Relaxed surfaces of DyCoRu2B2 (Cmmm)

Miller indices refer to the conventional cell with roughly a = 5.4 Å, b = 9.0 Å, c = 3.0 Å. A slab's termination, or an adsorbate's site, needn't be the most stable one. Unless it was free, the lattice is the bulk crystal's, which may come from another functional.

A (010) slab (4 B, 2 Co, 2 Dy and 4 Ru atoms, net moment 0.8 μB), relaxed in RPBE with the first 6 atoms held:
12
Lattice="3.0368 0 0 0 5.5338 0 0 0 22.9415" pbc="T T F"
Co 1.518 2.767 6.38
Dy 0 0 6.674
B 0 2.767 7.703
Ru 1.518 1.383 8.686
Ru 1.518 4.15 8.686
B 0 0 9.489
Dy 0 2.767 10.942
Co 1.518 0 10.954
B 0 0 12.429
Ru 1.518 1.372 13.218
Ru 1.518 4.162 13.218
B 0 2.767 13.608

A (010) slab (4 B, 2 Co, 2 Dy and 4 Ru atoms, net moment 0.8 μB), relaxed in RPBE with the first 6 atoms held:
12
Lattice="3.0368 0 0 0 5.5338 0 0 0 22.9415" pbc="T T F"
B 0 2.767 6.827
Ru 1.518 1.372 7.224
Ru 1.518 4.162 7.224
B 0 0 8.013
Co 1.518 0 9.489
Dy 0 2.767 9.489
B 0 0 10.958
Ru 1.518 1.405 11.75
Ru 1.518 4.129 11.75
B 0 2.767 12.76
Dy 0 0 13.755
Co 1.518 2.767 14.074

A (010) slab with N added as an adsorbate (8 B, 4 Co, 4 Dy, 1 N and 8 Ru atoms), relaxed in RPBE with the first 12 atoms held:
25
Lattice="-6.0736 0 0 -3.0368 -5.5338 0 0 0 22.9415" pbc="T T F"
B -6.074 -2.767 6.827
B -3.037 -2.767 6.827
Ru -7.592 -4.162 7.224
Ru -4.555 -4.162 7.224
Ru -4.555 -1.372 7.224
Ru -1.518 -1.372 7.224
B -3.037 0 8.013
B 0 0 8.013
Dy -6.074 -2.767 9.489
Dy -3.037 -2.767 9.489
Co -4.555 0 9.489
Co -1.518 0 9.489
B -3.037 -5.518 10.942
B -3.037 -0.016 10.942
Ru -7.582 -4.14 11.747
Ru -4.566 -4.14 11.747
Ru -4.566 -1.394 11.747
Ru -1.508 -1.394 11.747
B -6.074 -2.767 12.498
B -3.037 -2.767 12.771
Dy -3.037 -5.286 13.794
Dy -3.037 -0.247 13.794
Co -7.317 -2.767 14.025
Co -4.83 -2.767 14.025
N -3.037 -2.767 14.363
